Relaxed structures: P63mc InN(0001)A on P-3m1 Hf2N2S(0001)

4 cells of InN(0001)A on 4 of Hf2N2S(0001), with [2-1-10] along [11-20]; the film is strained by +0.9% and +0.9% in the plane and −0.7% along its normal. The learned potential PET-MAD placed the film on the substrate, for up to three pairs of terminations. DFT then relaxed up to 6 Å on each side of the interface, with the rest of the substrate held and the rest of the film rigid, and the same atoms of each slab alone.

The interface (32 Hf, 32 In, 64 N and 16 S atoms), relaxed in r2SCAN+rVV10:
144
Lattice="7.1416 0 0 -3.5708 6.1848 0 0 0 60.48" pbc="T T F"
N -0.001 2.063 6.738
N 3.57 2.063 6.738
N -1.786 5.155 6.738
N 1.785 5.155 6.738
Hf 1.785 1.032 7.271
Hf 5.356 1.032 7.271
Hf -0.001 4.124 7.271
Hf 3.57 4.124 7.271
S 0.001 0.003 9.166
S 3.572 0.003 9.166
S -1.784 3.095 9.166
S 1.787 3.095 9.166
Hf -0.001 2.062 11.051
Hf 3.57 2.062 11.051
Hf -1.787 5.154 11.051
Hf 1.784 5.154 11.051
N 1.785 1.031 11.501
N 5.356 1.031 11.501
N 0 4.123 11.501
N 3.571 4.123 11.501
N 0 2.062 13.221
N 3.571 2.062 13.221
N -1.785 5.154 13.221
N 1.785 5.154 13.221
Hf 1.785 1.031 13.665
Hf 5.356 1.031 13.665
Hf 0 4.123 13.665
Hf 3.571 4.123 13.665
S 0 0 15.557
S 3.571 0 15.557
S -1.785 3.092 15.557
S 1.785 3.092 15.557
Hf 0 2.062 17.449
Hf 3.571 2.062 17.449
Hf -1.785 5.154 17.449
Hf 1.785 5.154 17.449
N 1.785 1.031 17.894
N 5.356 1.031 17.894
N 0 4.123 17.894
N 3.571 4.123 17.894
N 0 2.062 19.614
N 3.571 2.062 19.614
N -1.785 5.154 19.614
N 1.785 5.154 19.614
Hf 1.785 1.031 20.059
Hf 5.356 1.031 20.059
Hf 0 4.123 20.059
Hf 3.571 4.123 20.059
S 0 0 21.951
S 3.571 0 21.951
S -1.785 3.092 21.951
S 1.785 3.092 21.951
Hf 0 2.062 23.843
Hf 3.571 2.062 23.843
Hf -1.785 5.154 23.843
Hf 1.785 5.154 23.843
N 1.785 1.031 24.288
N 5.356 1.031 24.288
N 0 4.123 24.288
N 3.571 4.123 24.288
N -0.002 2.061 26.007
N 3.573 2.061 26.007
N -1.785 5.154 26.008
N 1.785 5.156 26.007
Hf 1.785 1.031 26.447
Hf 0 4.123 26.447
Hf 3.571 4.123 26.447
Hf 5.356 1.031 26.463
S 1.786 3.092 28.295
S 3.576 0.003 28.363
S 7.136 0.003 28.363
S 5.356 3.086 28.363
Hf 0.027 2.077 30.152
Hf 3.544 2.077 30.152
Hf 1.785 5.123 30.152
Hf -1.785 5.154 30.443
N 1.786 1.222 30.782
N 0.165 4.028 30.782
N 3.406 4.028 30.782
N 5.356 1.031 30.931
N -1.786 5.154 32.311
In 1.785 0.926 33.312
In 5.356 1.032 33.333
In -0.092 4.177 33.313
In 3.661 4.177 33.312
N 1.785 3.093 33.833
N 3.644 0.044 34.063
N 7.067 0.044 34.063
N 5.355 3.009 34.063
In 1.785 3.094 36.07
In 3.587 0.011 36.203
In 7.124 0.011 36.202
In 5.355 3.075 36.202
N 1.784 1.05 36.827
N 0.014 4.116 36.827
N 3.555 4.116 36.827
N 5.355 1.032 36.888
In 1.785 1.032 39.007
In 5.355 1.032 39.007
In -0.001 4.125 39.007
In 3.57 4.125 39.007
N -0.001 0.002 39.678
N 3.57 0.002 39.678
N -1.786 3.094 39.678
N 1.785 3.094 39.678
In -0.001 0.001 41.849
In 3.57 0.001 41.849
In -1.786 3.094 41.849
In 1.785 3.094 41.849
N 1.785 1.032 42.521
N 5.355 1.032 42.521
N -0.001 4.125 42.521
N 3.57 4.125 42.521
In 1.785 1.032 44.692
In 5.355 1.032 44.692
In -0.001 4.125 44.692
In 3.57 4.125 44.692
N -0.001 0.002 45.363
N 3.57 0.002 45.363
N -1.786 3.094 45.363
N 1.785 3.094 45.363
In -0.001 0.001 47.535
In 3.57 0.001 47.535
In -1.786 3.094 47.535
In 1.785 3.094 47.535
N 1.785 1.032 48.206
N 5.355 1.032 48.206
N -0.001 4.125 48.206
N 3.57 4.125 48.206
In 1.784 1.03 50.356
In 5.356 1.054 50.375
In -0.021 4.111 50.376
In 3.59 4.111 50.377
N 0.013 0.009 51.034
N 3.556 0.009 51.033
N 1.785 3.074 51.032
N 5.356 3.092 51.003
In -1.784 3.09 53.224
In 1.783 3.319 53.188
In 0.206 6.067 53.187
In 3.366 6.061 53.189
N 5.358 1.066 53.778
N -0.031 4.105 53.772
N 3.6 4.098 53.769

The strained slab of P63mc InN(0001)A alone (32 In and 32 N atoms), relaxed in r2SCAN+rVV10:
64
Lattice="7.1416 0 0 -3.5708 6.1848 0 0 0 35.84" pbc="T T F"
N 0.002 2.065 7.018
In 1.625 1.128 8.177
In 5.52 1.128 8.177
In 0.002 3.939 8.177
N 3.573 0.004 8.643
In 3.573 4.127 8.807
N 1.803 3.105 9.107
N 5.343 3.105 9.107
N 3.573 6.171 9.107
In 3.572 0.003 10.963
In 0.001 0.03 11.257
In -1.761 3.082 11.257
In 1.764 3.082 11.257
N 1.831 1.008 11.833
N 5.313 1.009 11.833
N 0.002 4.177 11.833
N 3.572 4.126 11.855
In 1.786 1.033 14.013
In 5.357 1.033 14.013
In 0.001 4.126 14.013
In 3.572 4.126 14.013
N 0.001 0.002 14.684
N 3.572 0.002 14.684
N -1.784 3.095 14.684
N 1.786 3.095 14.684
In 0.001 0.002 16.856
In 3.572 0.002 16.856
In -1.784 3.095 16.856
In 1.786 3.095 16.856
N 1.786 1.033 17.527
N 5.357 1.033 17.527
N 0.001 4.125 17.527
N 3.572 4.125 17.527
In 1.786 1.033 19.698
In 5.357 1.033 19.698
In 0.001 4.126 19.698
In 3.572 4.126 19.698
N 0.001 0.002 20.37
N 3.572 0.002 20.37
N -1.784 3.095 20.37
N 1.786 3.095 20.37
In 0.001 0.002 22.541
In 3.572 0.002 22.541
In -1.784 3.095 22.541
In 1.786 3.095 22.541
N 1.786 1.033 23.213
N 5.357 1.033 23.213
N 0.001 4.125 23.213
N 3.572 4.125 23.213
In 1.786 1.031 25.363
In 5.358 1.055 25.381
In -0.019 4.112 25.383
In 3.592 4.112 25.383
N 0.015 0.01 26.04
N 3.558 0.01 26.039
N -1.784 3.093 26.01
N 1.786 3.075 26.039
In -1.782 3.091 28.231
In 1.785 3.32 28.195
In 0.208 6.068 28.193
In 3.368 6.062 28.195
N 5.359 1.067 28.785
N -0.029 4.106 28.779
N 3.602 4.099 28.776

The interface (32 Hf, 32 In, 64 N and 16 S atoms), relaxed in r2SCAN+rVV10:
144
Lattice="7.1416 0 0 -3.5708 6.1848 0 0 0 64" pbc="T T F"
N -0.001 2.063 7.716
N 3.57 2.063 7.716
N -1.786 5.155 7.716
N 1.785 5.155 7.716
Hf 1.785 1.032 8.249
Hf 5.356 1.032 8.249
Hf -0.001 4.124 8.249
Hf 3.57 4.124 8.249
S 0.001 0.003 10.143
S 3.572 0.003 10.143
S -1.784 3.095 10.143
S 1.787 3.095 10.143
Hf -0.001 2.062 12.028
Hf 3.57 2.062 12.028
Hf -1.787 5.154 12.028
Hf 1.784 5.154 12.028
N 1.785 1.031 12.478
N 5.356 1.031 12.478
N 0 4.123 12.478
N 3.571 4.123 12.478
N 0 2.062 14.198
N 3.571 2.062 14.198
N -1.785 5.154 14.198
N 1.785 5.154 14.198
Hf 1.785 1.031 14.643
Hf 5.356 1.031 14.643
Hf 0 4.123 14.643
Hf 3.571 4.123 14.643
S 0 0 16.535
S 3.571 0 16.535
S -1.785 3.092 16.535
S 1.785 3.092 16.535
Hf 0 2.062 18.427
Hf 3.571 2.062 18.427
Hf -1.785 5.154 18.427
Hf 1.785 5.154 18.427
N 1.785 1.031 18.872
N 5.356 1.031 18.872
N 0 4.123 18.872
N 3.571 4.123 18.872
N 0 2.062 20.592
N 3.571 2.062 20.592
N -1.785 5.154 20.592
N 1.785 5.154 20.592
Hf 1.785 1.031 21.037
Hf 5.356 1.031 21.037
Hf 0 4.123 21.037
Hf 3.571 4.123 21.037
S 0 0 22.929
S 3.571 0 22.929
S -1.785 3.092 22.929
S 1.785 3.092 22.929
Hf 0 2.062 24.821
Hf 3.571 2.062 24.821
Hf -1.785 5.154 24.821
Hf 1.785 5.154 24.821
N 1.785 1.031 25.266
N 5.356 1.031 25.266
N 0 4.123 25.266
N 3.571 4.123 25.266
N 0.007 2.057 26.983
N 3.565 2.065 26.972
N 1.793 5.15 26.986
N -1.792 5.158 26.972
Hf 1.793 1.027 27.421
Hf 3.581 4.117 27.426
Hf 5.35 1.037 27.462
Hf -0.009 4.125 27.462
S 0.002 0.003 29.303
S 3.561 0.005 29.299
S -1.786 3.094 29.309
S 1.784 3.09 29.302
Hf 1.753 5.174 30.942
Hf 0.009 2.058 30.993
N 5.399 0.975 31.722
N 0.071 4.116 31.721
N 1.674 1.096 31.755
N 3.452 4.193 31.811
Hf 3.487 2.046 31.861
Hf -1.813 5.236 31.855
In 5.587 0.993 33.894
In 0.15 3.948 33.894
N 3.671 2.03 33.991
In 3.518 4.158 34.028
N -1.705 5.088 33.988
N 0.16 1.973 34.454
N 1.763 5.17 34.511
In 3.553 1.995 36.287
In -1.732 5.21 36.286
In 0.04 2.043 36.531
In 1.798 5.151 36.641
N 3.649 4.083 37.009
N 1.842 1.003 37.111
N 5.334 1.054 37.115
N -0.027 4.138 37.115
In 1.806 1.024 39.269
In 5.376 1.024 39.269
In 0.02 4.116 39.269
In 3.591 4.116 39.269
N 0.02 2.054 39.94
N 3.591 2.054 39.94
N -1.765 5.147 39.94
N 1.806 5.147 39.94
In 0.02 2.054 42.112
In 3.591 2.054 42.112
In -1.765 5.147 42.112
In 1.806 5.147 42.112
N 1.806 1.024 42.783
N 5.376 1.024 42.783
N 0.02 4.116 42.783
N 3.591 4.116 42.783
In 1.806 1.024 44.954
In 5.376 1.024 44.954
In 0.02 4.116 44.954
In 3.591 4.116 44.954
N 0.02 2.054 45.626
N 3.591 2.054 45.626
N -1.765 5.147 45.626
N 1.806 5.147 45.626
In 0.02 2.054 47.797
In 3.591 2.054 47.797
In -1.765 5.147 47.797
In 1.806 5.147 47.797
N 1.806 1.024 48.468
N 5.376 1.024 48.468
N 0.02 4.116 48.468
N 3.591 4.116 48.468
In 1.806 1.023 50.627
In 5.376 1.02 50.662
In 0.024 4.117 50.662
In 3.588 4.117 50.661
N 0.031 2.048 51.248
N 3.58 2.048 51.25
N -1.765 5.158 51.248
N 1.806 5.147 51.259
In 0.007 2.058 53.45
In -1.765 5.129 53.45
In 3.603 2.059 53.453
In 1.806 5.144 53.499
N 5.375 1.018 53.872
N 0.022 4.114 53.872
N 3.589 4.115 53.877
N 1.805 1.02 54.114
In 1.799 1.013 56.304

The strained slab of P63mc InN(0001)A alone (32 In and 32 N atoms), relaxed in r2SCAN+rVV10:
64
Lattice="7.1416 0 0 -3.5708 6.1848 0 0 0 35.84" pbc="T T F"
In 5.391 1.07 6.723
In -0.011 4.087 6.723
In 3.644 4.088 6.723
N 0.056 2.038 7.03
N 3.584 2.039 7.03
N 1.817 5.143 7.031
N -1.754 5.165 7.031
In 0.071 2.028 9.195
In 3.565 2.028 9.196
In -1.753 5.187 9.197
In 1.818 5.143 9.315
N 1.818 1.019 9.922
N 5.389 1.027 9.874
N 0.026 4.108 9.874
N 3.61 4.107 9.874
In 1.818 1.018 12.063
In 5.389 1.018 12.063
In 0.033 4.111 12.063
In 3.603 4.111 12.063
N 0.033 2.049 12.734
N 3.603 2.049 12.734
N -1.753 5.141 12.734
N 1.818 5.141 12.734
In 0.032 2.049 14.905
In 3.603 2.049 14.905
In -1.753 5.141 14.905
In 1.818 5.141 14.905
N 1.818 1.018 15.576
N 5.389 1.018 15.576
N 0.033 4.111 15.576
N 3.603 4.111 15.576
In 1.818 1.018 17.748
In 5.389 1.018 17.748
In 0.033 4.111 17.748
In 3.603 4.111 17.748
N 0.033 2.049 18.419
N 3.603 2.049 18.419
N -1.753 5.141 18.419
N 1.818 5.141 18.419
In 0.032 2.049 20.591
In 3.603 2.049 20.591
In -1.753 5.141 20.591
In 1.818 5.141 20.591
N 1.818 1.018 21.262
N 5.389 1.018 21.262
N 0.033 4.111 21.262
N 3.603 4.111 21.262
In 1.818 1.017 23.421
In 5.389 1.014 23.456
In 0.036 4.112 23.455
In 3.6 4.111 23.455
N 0.043 2.043 24.041
N 3.593 2.043 24.043
N -1.753 5.153 24.041
N 1.818 5.141 24.052
In 0.019 2.053 26.243
In 3.615 2.054 26.246
In -1.753 5.123 26.243
In 1.818 5.138 26.293
N 5.388 1.012 26.666
N 0.034 4.108 26.665
N 3.601 4.11 26.671
N 1.817 1.014 26.908
In 1.811 1.008 29.097
